Relaxed structures from a DFT study of Mn on Ni's site at the 1/2⟨110⟩ edge dislocation in Ni (Fm-3m)

They can include metastable forms and reference structures, such as a clean host or a free molecule. Learned potentials proposed many of the starting structures, and made any amorphous part.

The defect in the dipole's cell (MnNi743, net moment 480.8 μB), relaxed in RPBE with the first 504 atoms held:
744
Lattice="39.1815 0 0 0.065 24.6281 2.177 0 0 8.7077" pbc="T T T"
Ni 5.108 1.244 0.644
Ni 7.734 1.296 0.631
Ni 10.379 1.299 0.629
Ni 13.014 1.258 0.639
Ni 28.683 6.847 0.636
Ni 23.668 6.92 0.636
Ni 26.174 6.865 0.636
Ni 31.193 6.863 0.636
Ni 33.701 6.915 0.635
Ni 21.172 7.009 0.636
Ni 36.202 7.001 0.634
Ni 18.698 7.128 0.649
Ni 38.684 7.111 0.64
Ni 31.269 0.728 0.726
Ni 33.866 0.796 0.716
Ni 36.464 0.9 0.699
Ni 18.248 1.038 0.679
Ni 39.068 1.021 0.682
Ni 2.495 1.144 0.663
Ni 15.633 1.165 0.658
Ni 1.95 7.242 0.672
Ni 16.267 7.271 0.694
Ni 4.35 7.377 0.751
Ni 13.881 7.39 0.792
Ni 6.726 7.414 0.866
Ni 9.112 7.386 0.933
Ni 11.504 7.396 0.901
Ni 17.029 3.124 1.344
Ni 3.725 3.226 1.322
Ni 14.4 3.247 1.309
Ni 6.372 3.305 1.284
Ni 9.052 3.316 1.261
Ni 11.738 3.307 1.273
Ni 24.807 2.797 1.403
Ni 27.382 2.752 1.409
Ni 29.956 2.751 1.409
Ni 32.53 2.794 1.404
Ni 22.227 2.881 1.39
Ni 35.106 2.874 1.392
Ni 19.637 2.994 1.37
Ni 37.691 2.981 1.375
Ni 1.107 3.103 1.352
Ni 29.931 8.911 1.356
Ni 32.411 8.943 1.363
Ni 34.887 9.013 1.372
Ni 37.35 9.117 1.386
Ni 0.614 9.246 1.412
Ni 17.6 9.268 1.424
Ni 34.765 15.207 1.408
Ni 3.046 9.382 1.454
Ni 15.171 9.404 1.471
Ni 5.475 9.473 1.51
Ni 12.743 9.474 1.529
Ni 37.196 15.342 1.452
Ni 0.458 15.472 1.48
Ni 2.919 15.581 1.495
Ni 5.393 15.655 1.505
Ni 7.874 15.692 1.512
Ni 10.355 15.694 1.513
Ni 12.835 15.663 1.506
Ni 7.901 9.487 1.557
Ni 10.321 9.48 1.565
Ni 7.706 5.32 1.839
Ni 10.4 5.315 1.826
Ni 4.979 5.29 1.928
Ni 13.115 5.297 1.888
Ni 18.449 5.08 2.047
Ni 2.304 5.186 2.016
Ni 15.824 5.208 1.991
Ni 26.131 4.813 2.101
Ni 28.675 4.793 2.104
Ni 31.219 4.811 2.102
Ni 23.583 4.872 2.093
Ni 33.765 4.868 2.095
Ni 21.026 4.964 2.076
Ni 36.318 4.956 2.081
Ni 38.884 5.065 2.058
Ni 33.618 11.035 2.101
Ni 36.073 11.129 2.122
Ni 38.519 11.255 2.146
Ni 6.521 23.87 2.143
Ni 9.123 23.899 2.14
Ni 11.729 23.88 2.143
Ni 1.777 11.389 2.175
Ni 4.22 11.498 2.208
Ni 13.998 11.509 2.219
Ni 6.668 11.551 2.242
Ni 35.863 17.345 2.189
Ni 38.304 17.478 2.225
Ni 1.602 17.592 2.234
Ni 4.101 17.68 2.233
Ni 6.608 17.737 2.232
Ni 11.627 17.743 2.233
Ni 9.118 17.758 2.233
Ni 32.679 23.351 2.227
Ni 35.293 23.446 2.207
Ni 37.903 23.568 2.189
Ni 1.325 23.69 2.171
Ni 3.924 23.797 2.155
Ni 14.329 23.814 2.152
Ni 9.111 11.559 2.261
Ni 11.552 11.55 2.251
Ni 1.19 1.083 2.85
Ni 16.941 1.103 2.846
Ni 3.801 1.199 2.83
Ni 14.324 1.217 2.825
Ni 6.419 1.277 2.813
Ni 9.055 1.302 2.806
Ni 11.7 1.285 2.81
Ni 29.938 6.85 2.813
Ni 24.92 6.888 2.813
Ni 27.428 6.852 2.813
Ni 32.447 6.885 2.813
Ni 22.418 6.961 2.812
Ni 34.953 6.954 2.812
Ni 19.931 7.065 2.817
Ni 37.446 7.053 2.812
Ni 0.732 7.174 2.829
Ni 17.476 7.196 2.843
Ni 34.812 13.142 2.85
Ni 29.968 0.711 2.905
Ni 32.568 0.757 2.899
Ni 35.164 0.845 2.885
Ni 37.765 0.959 2.868
Ni 3.156 7.313 2.882
Ni 15.07 7.342 2.914
Ni 37.253 13.266 2.881
Ni 0.512 13.399 2.909
Ni 2.961 13.516 2.931
Ni 5.305 19.762 2.947
Ni 7.85 19.805 2.942
Ni 10.393 19.809 2.942
Ni 12.938 19.773 2.947
Ni 5.539 7.412 2.986
Ni 12.693 7.405 3.028
Ni 5.42 13.593 2.951
Ni 7.882 13.627 2.967
Ni 10.342 13.628 2.97
Ni 12.802 13.6 2.956
Ni 36.792 19.465 3.01
Ni 0.195 19.583 2.977
Ni 2.755 19.685 2.958
Ni 7.917 7.398 3.088
Ni 10.31 7.385 3.107
Ni 34.149 19.347 3.078
Ni 7.709 3.316 3.446
Ni 10.396 3.313 3.439
Ni 38.988 3.041 3.541
Ni 18.335 3.058 3.535
Ni 2.413 3.166 3.515
Ni 15.718 3.189 3.505
Ni 5.044 3.275 3.48
Ni 13.074 3.287 3.467
Ni 31.171 8.923 3.536
Ni 33.65 8.973 3.544
Ni 28.669 2.746 3.586
Ni 23.518 2.835 3.574
Ni 26.095 2.769 3.584
Ni 31.243 2.767 3.585
Ni 33.817 2.83 3.576
Ni 20.934 2.935 3.558
Ni 36.397 2.925 3.561
Ni 36.121 9.061 3.555
Ni 38.576 9.179 3.574
Ni 1.832 9.315 3.608
Ni 16.385 9.34 3.623
Ni 35.98 15.273 3.609
Ni 38.416 15.409 3.645
Ni 3.975 21.765 3.647
Ni 6.55 21.832 3.638
Ni 11.697 21.841 3.638
Ni 14.274 21.78 3.647
Ni 9.123 21.859 3.636
Ni 4.26 9.437 3.658
Ni 13.957 9.45 3.677
Ni 6.689 9.487 3.714
Ni 9.111 9.482 3.743
Ni 11.531 9.481 3.729
Ni 1.686 15.53 3.666
Ni 4.155 15.623 3.677
Ni 6.633 15.678 3.686
Ni 9.115 15.697 3.69
Ni 11.595 15.683 3.687
Ni 35.373 21.423 3.711
Ni 37.983 21.548 3.684
Ni 1.394 21.666 3.663
Ni 9.055 5.318 4.001
Ni 11.751 5.312 4.023
Ni 6.346 5.315 4.052
Ni 14.48 5.262 4.12
Ni 19.742 5.019 4.241
Ni 37.598 5.008 4.248
Ni 0.997 5.125 4.218
Ni 17.145 5.144 4.201
Ni 3.63 5.245 4.156
Ni 24.858 4.838 4.275
Ni 27.404 4.798 4.28
Ni 29.947 4.797 4.28
Ni 32.491 4.835 4.277
Ni 22.306 4.915 4.263
Ni 35.04 4.909 4.266
Ni 32.387 11.005 4.269
Ni 34.847 11.077 4.288
Ni 37.297 11.19 4.31
Ni 0.557 11.322 4.337
Ni 34.66 17.274 4.329
Ni 2.625 23.747 4.339
Ni 5.222 23.839 4.325
Ni 15.63 23.765 4.337
Ni 7.821 23.89 4.318
Ni 10.426 23.895 4.318
Ni 13.029 23.852 4.323
Ni 2.998 11.449 4.368
Ni 5.444 11.532 4.402
Ni 12.774 11.536 4.413
Ni 15.22 11.467 4.377
Ni 7.89 11.559 4.431
Ni 10.331 11.557 4.436
Ni 37.078 17.414 4.389
Ni 0.359 17.538 4.409
Ni 2.849 17.64 4.411
Ni 5.354 17.713 4.409
Ni 12.881 17.723 4.41
Ni 7.863 17.752 4.409
Ni 10.373 17.755 4.41
Ni 33.986 23.393 4.394
Ni 36.598 23.506 4.375
Ni 39.206 23.63 4.357
Ni 18.248 1.038 5.032
Ni 39.068 1.021 5.036
Ni 2.495 1.144 5.017
Ni 5.109 1.244 4.998
Ni 15.633 1.165 5.012
Ni 7.734 1.296 4.985
Ni 10.379 1.299 4.983
Ni 13.014 1.258 4.993
Ni 28.683 6.847 4.99
Ni 23.668 6.92 4.989
Ni 26.174 6.865 4.99
Ni 31.193 6.863 4.99
Ni 33.701 6.915 4.989
Ni 21.172 7.009 4.99
Ni 36.202 7.001 4.988
Ni 18.698 7.128 5.003
Ni 38.684 7.111 4.994
Ni 1.95 7.242 5.026
Ni 16.267 7.271 5.048
Ni 33.589 13.097 5.01
Ni 36.033 13.2 5.043
Ni 31.269 0.728 5.08
Ni 33.866 0.796 5.069
Ni 36.464 0.9 5.053
Ni 4.35 7.376 5.105
Ni 13.881 7.39 5.146
Ni 38.473 13.333 5.073
Ni 1.735 13.461 5.097
Ni 4.189 13.56 5.118
Ni 6.651 13.615 5.137
Ni 9.112 13.63 5.148
Ni 11.572 13.618 5.142
Ni 14.032 13.571 5.123
Ni 1.477 19.636 5.143
Ni 4.031 19.727 5.128
Ni 6.578 19.788 5.12
Ni 9.122 19.812 5.119
Ni 11.665 19.796 5.121
Ni 6.726 7.414 5.22
Ni 35.48 19.403 5.214
Ni 38.089 19.525 5.168
Ni 9.112 7.386 5.287
Ni 11.504 7.395 5.255
Ni 6.372 3.305 5.638
Ni 9.051 3.316 5.615
Ni 11.738 3.307 5.626
Ni 22.227 2.881 5.744
Ni 35.106 2.874 5.746
Ni 19.637 2.994 5.724
Ni 37.691 2.981 5.728
Ni 1.107 3.103 5.706
Ni 17.029 3.124 5.698
Ni 3.725 3.226 5.675
Ni 14.4 3.247 5.663
Ni 29.931 8.911 5.71
Ni 32.411 8.943 5.716
Ni 34.887 9.013 5.726
Ni 37.35 9.117 5.739
Ni 24.807 2.797 5.757
Ni 27.382 2.752 5.762
Ni 29.956 2.751 5.763
Ni 32.53 2.794 5.758
Ni 0.614 9.246 5.765
Ni 17.6 9.268 5.778
Ni 3.046 9.382 5.808
Ni 15.171 9.404 5.825
Ni 34.765 15.207 5.761
Ni 37.196 15.342 5.806
Ni 0.458 15.472 5.834
Ni 2.919 15.581 5.849
Ni 0.1 21.609 5.85
Ni 2.686 21.719 5.832
Ni 5.263 21.803 5.819
Ni 12.985 21.815 5.818
Ni 7.837 21.851 5.813
Ni 10.41 21.855 5.814
Ni 5.475 9.473 5.864
Ni 7.901 9.487 5.911
Ni 10.321 9.48 5.919
Ni 12.743 9.474 5.883
Ni 5.393 15.655 5.858
Ni 7.874 15.692 5.866
Ni 10.355 15.694 5.867
Ni 12.835 15.663 5.86
Ni 34.06 21.365 5.905
Ni 36.681 21.485 5.874
Ni 7.706 5.32 6.193
Ni 10.4 5.315 6.18
Ni 13.115 5.297 6.241
Ni 15.824 5.208 6.345
Ni 4.98 5.29 6.282
Ni 23.583 4.872 6.447
Ni 33.765 4.868 6.449
Ni 21.026 4.964 6.43
Ni 36.318 4.956 6.435
Ni 18.449 5.08 6.401
Ni 38.884 5.065 6.412
Ni 2.304 5.186 6.37
Ni 26.131 4.813 6.455
Ni 28.675 4.793 6.458
Ni 31.219 4.811 6.456
Ni 33.618 11.035 6.455
Ni 36.073 11.129 6.476
Ni 38.519 11.255 6.5
Ni 1.777 11.389 6.529
Ni 35.863 17.345 6.543
Ni 37.903 23.568 6.542
Ni 1.325 23.69 6.525
Ni 3.924 23.797 6.508
Ni 14.329 23.814 6.506
Ni 6.521 23.87 6.497
Ni 9.123 23.899 6.494
Ni 11.729 23.88 6.496
Ni 4.22 11.498 6.562
Ni 13.998 11.509 6.572
Ni 6.668 11.551 6.596
Ni 9.111 11.559 6.614
Ni 11.552 11.55 6.605
Ni 38.304 17.478 6.579
Ni 1.602 17.592 6.588
Ni 4.101 17.68 6.587
Ni 6.608 17.737 6.586
Ni 11.627 17.743 6.587
Ni 9.118 17.758 6.587
Ni 32.679 23.351 6.581
Ni 35.293 23.446 6.561
Ni 35.164 0.845 7.239
Ni 37.765 0.959 7.222
Ni 1.19 1.083 7.204
Ni 16.941 1.103 7.2
Ni 3.801 1.199 7.184
Ni 14.324 1.217 7.179
Ni 6.419 1.277 7.167
Ni 9.056 1.302 7.16
Ni 11.699 1.285 7.164
Ni 29.938 6.85 7.167
Ni 24.92 6.888 7.167
Ni 27.428 6.852 7.167
Ni 32.447 6.885 7.167
Ni 22.418 6.961 7.166
Ni 34.953 6.954 7.166
Ni 19.931 7.065 7.171
Ni 37.446 7.053 7.167
Ni 0.732 7.174 7.183
Ni 17.476 7.196 7.197
Ni 3.156 7.313 7.236
Ni 34.812 13.142 7.204
Ni 37.253 13.266 7.235
Ni 29.968 0.711 7.259
Ni 32.568 0.757 7.253
Ni 15.07 7.342 7.268
Ni 5.539 7.412 7.34
Ni 0.512 13.399 7.263
Ni 2.961 13.516 7.285
Ni 5.42 13.593 7.305
Ni 7.882 13.627 7.321
Ni 10.342 13.628 7.324
Ni 12.802 13.6 7.31
Ni 0.195 19.583 7.331
Ni 2.755 19.685 7.312
Ni 5.305 19.762 7.3
Ni 7.85 19.805 7.296
Ni 10.393 19.809 7.296
Ni 12.938 19.773 7.301
Ni 7.917 7.398 7.442
Ni 12.694 7.405 7.382
Ni 34.149 19.347 7.432
Ni 36.792 19.465 7.364
Ni 10.31 7.385 7.461
Ni 5.044 3.275 7.834
Ni 7.709 3.316 7.8
Ni 10.396 3.314 7.793
Ni 13.074 3.287 7.821
Ni 28.669 2.746 7.94
Ni 23.518 2.835 7.928
Ni 26.095 2.769 7.938
Ni 31.243 2.767 7.939
Ni 33.817 2.83 7.93
Ni 20.934 2.935 7.912
Ni 36.397 2.925 7.915
Ni 38.988 3.041 7.895
Ni 18.335 3.058 7.889
Ni 2.413 3.167 7.869
Ni 15.718 3.19 7.859
Ni 31.171 8.923 7.89
Ni 33.65 8.973 7.898
Ni 36.121 9.061 7.909
Ni 38.576 9.179 7.928
Ni 1.832 9.315 7.962
Ni 16.385 9.34 7.977
Ni 4.26 9.437 8.012
Ni 13.957 9.45 8.031
Ni 35.98 15.273 7.963
Ni 38.416 15.409 7.999
Ni 1.686 15.53 8.02
Ni 4.155 15.623 8.031
Ni 6.633 15.678 8.04
Ni 9.115 15.697 8.045
Ni 11.595 15.683 8.042
Ni 37.984 21.548 8.038
Ni 1.394 21.666 8.017
Ni 3.975 21.765 8.001
Ni 6.55 21.832 7.992
Ni 11.697 21.841 7.992
Ni 14.274 21.78 8.001
Ni 9.123 21.859 7.99
Ni 6.689 9.487 8.068
Ni 9.111 9.482 8.098
Ni 11.531 9.481 8.083
Ni 35.373 21.423 8.065
Ni 6.346 5.315 8.406
Ni 9.054 5.318 8.355
Ni 11.751 5.312 8.377
Ni 3.63 5.245 8.51
Ni 14.48 5.262 8.474
Ni 24.858 4.838 8.629
Ni 27.404 4.798 8.634
Ni 29.947 4.797 8.635
Ni 32.491 4.835 8.631
Ni 22.306 4.915 8.617
Ni 35.04 4.909 8.62
Ni 19.742 5.019 8.595
Ni 37.598 5.008 8.602
Ni 0.997 5.125 8.572
Ni 17.145 5.144 8.556
Ni 32.387 11.005 8.623
Ni 34.847 11.077 8.642
Ni 37.297 11.19 8.664
Ni 0.557 11.322 8.691
Ni 2.998 11.449 8.722
Ni 15.22 11.467 8.731
Ni 34.66 17.274 8.683
Ni 37.078 17.414 8.743
Ni 33.986 23.393 8.749
Ni 36.598 23.506 8.729
Ni 39.206 23.63 8.711
Ni 2.625 23.747 8.694
Ni 5.222 23.839 8.679
Ni 15.63 23.765 8.691
Ni 7.821 23.89 8.672
Ni 10.426 23.895 8.672
Ni 13.029 23.852 8.677
Ni 5.444 11.532 8.757
Ni 12.774 11.536 8.767
Ni 7.89 11.559 8.785
Ni 10.331 11.557 8.79
Ni 0.359 17.538 8.763
Ni 2.85 17.64 8.765
Ni 5.354 17.713 8.763
Ni 12.881 17.723 8.764
Ni 7.863 17.752 8.763
Ni 10.373 17.755 8.764
Ni 33.589 13.097 9.364
Ni 36.033 13.2 9.397
Ni 38.473 13.333 9.427
Ni 1.735 13.461 9.452
Ni 4.189 13.56 9.472
Ni 6.651 13.615 9.491
Ni 9.112 13.63 9.502
Ni 11.572 13.618 9.496
Ni 14.032 13.571 9.477
Ni 38.089 19.525 9.522
Ni 1.477 19.636 9.497
Ni 4.031 19.727 9.482
Ni 6.578 19.788 9.475
Ni 9.121 19.812 9.473
Ni 11.665 19.796 9.475
Ni 35.48 19.403 9.569
Ni 36.681 21.485 10.228
Ni 0.1 21.609 10.204
Ni 2.686 21.719 10.186
Ni 5.263 21.803 10.173
Ni 12.985 21.815 10.173
Ni 7.837 21.851 10.168
Ni 10.41 21.855 10.168
Ni 34.06 21.365 10.259
Ni 26.061 0.733 0.725
Ni 28.666 0.707 0.729
Ni 23.459 0.804 0.715
Ni 20.856 0.912 0.698
Ni 25.07 15.132 1.345
Ni 24.97 8.947 1.364
Ni 27.449 8.912 1.357
Ni 22.498 9.02 1.376
Ni 20.04 9.13 1.393
Ni 32.337 15.126 1.35
Ni 22.635 15.205 1.404
Ni 20.208 15.35 1.45
Ni 17.765 15.487 1.478
Ni 15.306 15.594 1.495
Ni 28.721 17.219 1.934
Ni 26.331 17.196 1.978
Ni 31.098 17.194 1.988
Ni 23.775 11.043 2.104
Ni 26.235 10.988 2.084
Ni 28.695 10.973 2.075
Ni 31.156 10.986 2.083
Ni 21.322 11.137 2.127
Ni 33.469 17.216 2.102
Mn 23.938 17.266 2.094
Ni 18.879 11.272 2.152
Ni 16.441 11.409 2.183
Ni 21.527 17.343 2.187
Ni 19.09 17.492 2.224
Ni 16.626 17.608 2.233
Ni 14.133 17.693 2.233
Ni 27.408 23.313 2.24
Ni 30.05 23.307 2.239
Ni 24.773 23.361 2.228
Ni 22.152 23.459 2.208
Ni 19.539 23.581 2.188
Ni 16.931 23.709 2.169
Ni 27.478 13.048 2.788
Ni 29.919 13.045 2.788
Ni 25.034 13.074 2.815
Ni 32.365 13.066 2.815
Ni 27.363 0.714 2.905
Ni 24.76 0.762 2.898
Ni 22.159 0.854 2.884
Ni 19.553 0.974 2.866
Ni 22.589 13.15 2.852
Ni 20.15 13.278 2.883
Ni 17.709 13.416 2.911
Ni 15.26 13.531 2.935
Ni 20.641 19.477 3.018
Ni 18.05 19.6 2.982
Ni 15.487 19.702 2.959
Ni 23.293 19.391 3.116
Ni 26 19.288 3.182
Ni 28.721 19.287 3.221
Ni 31.426 19.288 3.182
Ni 26.209 8.925 3.537
Ni 28.69 8.908 3.532
Ni 23.733 8.979 3.546
Ni 26.28 15.124 3.498
Ni 28.702 15.123 3.478
Ni 31.123 15.117 3.502
Ni 21.267 9.071 3.56
Ni 18.818 9.197 3.583
Ni 23.853 15.161 3.559
Ni 33.551 15.156 3.557
Ni 21.428 15.283 3.608
Ni 18.991 15.424 3.643
Ni 16.539 15.546 3.665
Ni 14.072 15.634 3.678
Ni 32.738 21.32 3.747
Ni 22.051 21.45 3.719
Ni 19.45 21.563 3.687
Ni 16.856 21.684 3.664
Ni 24.713 21.336 3.752
Ni 27.38 21.29 3.78
Ni 30.068 21.288 3.779
Ni 27.511 17.217 4.121
Ni 29.904 17.211 4.127
Ni 25.133 17.188 4.229
Ni 32.282 17.189 4.22
Ni 25.005 11.009 4.27
Ni 27.465 10.979 4.254
Ni 29.925 10.977 4.254
Ni 22.547 11.084 4.292
Ni 20.1 11.204 4.315
Ni 17.66 11.342 4.344
Ni 22.739 17.288 4.332
Ni 20.328 17.425 4.384
Ni 17.869 17.554 4.409
Ni 15.382 17.655 4.411
Ni 26.089 23.329 4.411
Ni 28.728 23.302 4.417
Ni 31.367 23.322 4.411
Ni 23.462 23.403 4.395
Ni 20.841 23.522 4.377
Ni 18.233 23.647 4.356
Ni 28.699 13.046 4.961
Ni 23.811 13.095 5.017
Ni 26.256 13.057 4.976
Ni 31.141 13.051 4.976
Ni 21.369 13.211 5.045
Ni 26.06 0.732 5.079
Ni 28.665 0.706 5.082
Ni 23.459 0.803 5.068
Ni 20.857 0.91 5.052
Ni 18.93 13.348 5.074
Ni 16.486 13.478 5.1
Ni 14.212 19.742 5.129
Ni 16.767 19.653 5.146
Ni 21.952 19.416 5.228
Ni 19.34 19.54 5.175
Ni 24.658 19.313 5.322
Ni 32.792 19.306 5.309
Ni 27.374 19.289 5.388
Ni 30.068 19.285 5.389
Ni 24.97 8.947 5.718
Ni 27.449 8.912 5.71
Ni 22.498 9.02 5.729
Ni 20.04 9.131 5.747
Ni 25.069 15.131 5.706
Ni 27.493 15.124 5.66
Ni 29.912 15.119 5.661
Ni 32.336 15.127 5.705
Ni 22.639 15.216 5.761
Ni 20.209 15.353 5.804
Ni 17.767 15.488 5.833
Ni 15.307 15.595 5.849
Ni 15.563 21.736 5.831
Ni 26.042 21.304 5.943
Ni 31.408 21.295 5.943
Ni 23.382 21.371 5.905
Ni 20.753 21.499 5.88
Ni 18.151 21.625 5.852
Ni 28.724 21.288 5.961
Ni 26.325 17.205 6.341
Ni 28.709 17.22 6.287
Ni 31.095 17.194 6.342
Ni 26.235 10.99 6.438
Ni 28.695 10.974 6.428
Ni 31.156 10.986 6.437
Ni 23.936 17.221 6.446
Ni 23.775 11.04 6.459
Ni 21.322 11.139 6.48
Ni 18.879 11.271 6.505
Ni 16.441 11.409 6.537
Ni 33.47 17.216 6.456
Ni 21.532 17.352 6.534
Ni 19.537 23.583 6.544
Ni 16.93 23.709 6.523
Ni 19.103 17.492 6.578
Ni 16.629 17.608 6.587
Ni 14.133 17.693 6.587
Ni 27.405 23.31 6.592
Ni 30.05 23.306 6.592
Ni 24.772 23.359 6.578
Ni 22.154 23.455 6.562
Ni 27.479 13.049 7.142
Ni 29.92 13.045 7.142
Ni 22.158 0.854 7.237
Ni 19.553 0.973 7.219
Ni 25.034 13.072 7.172
Ni 32.365 13.067 7.169
Ni 22.588 13.15 7.207
Ni 20.147 13.276 7.236
Ni 27.363 0.714 7.258
Ni 24.759 0.763 7.252
Ni 17.708 13.416 7.265
Ni 15.26 13.53 7.288
Ni 18.051 19.599 7.335
Ni 15.488 19.701 7.313
Ni 23.3 19.353 7.445
Ni 20.643 19.476 7.377
Ni 26.023 19.299 7.54
Ni 31.425 19.287 7.537
Ni 28.72 19.287 7.576
Ni 28.703 15.123 7.832
Ni 26.209 8.924 7.89
Ni 28.69 8.908 7.886
Ni 23.733 8.978 7.9
Ni 21.267 9.07 7.914
Ni 18.818 9.197 7.937
Ni 26.282 15.123 7.856
Ni 31.123 15.116 7.855
Ni 23.855 15.165 7.911
Ni 33.551 15.156 7.91
Ni 21.423 15.276 7.961
Ni 18.99 15.423 7.998
Ni 16.539 15.545 8.019
Ni 14.071 15.634 8.032
Ni 19.452 21.562 8.042
Ni 16.857 21.683 8.018
Ni 24.707 21.341 8.094
Ni 27.381 21.295 8.135
Ni 30.068 21.288 8.133
Ni 32.738 21.32 8.101
Ni 22.07 21.428 8.07
Ni 27.511 17.215 8.479
Ni 29.905 17.211 8.479
Ni 25.004 11.008 8.625
Ni 27.466 10.976 8.607
Ni 29.926 10.976 8.607
Ni 22.547 11.083 8.646
Ni 25.129 17.209 8.554
Ni 32.282 17.189 8.573
Ni 20.098 11.2 8.668
Ni 17.66 11.342 8.698
Ni 22.737 17.266 8.659
Ni 20.328 17.423 8.741
Ni 23.461 23.403 8.749
Ni 20.846 23.516 8.729
Ni 18.234 23.647 8.71
Ni 17.869 17.553 8.761
Ni 15.382 17.654 8.764
Ni 26.087 23.33 8.765
Ni 28.728 23.304 8.771
Ni 31.367 23.322 8.765
Ni 26.261 13.046 9.328
Ni 28.701 13.043 9.315
Ni 31.142 13.05 9.33
Ni 23.811 13.105 9.365
Ni 21.362 13.196 9.395
Ni 18.928 13.347 9.428
Ni 16.485 13.478 9.454
Ni 19.343 19.538 9.529
Ni 14.212 19.742 9.483
Ni 16.767 19.653 9.499
Ni 21.976 19.403 9.586
Ni 24.681 19.347 9.661
Ni 27.376 19.291 9.748
Ni 30.068 19.285 9.742
Ni 32.792 19.306 9.663
Ni 27.495 15.118 10.014
Ni 29.914 15.117 10.014
Ni 20.76 21.493 10.229
Ni 18.153 21.625 10.205
Ni 15.564 21.736 10.185
Ni 26.047 21.312 10.302
Ni 28.726 21.29 10.316
Ni 31.408 21.295 10.296
Ni 23.385 21.378 10.264
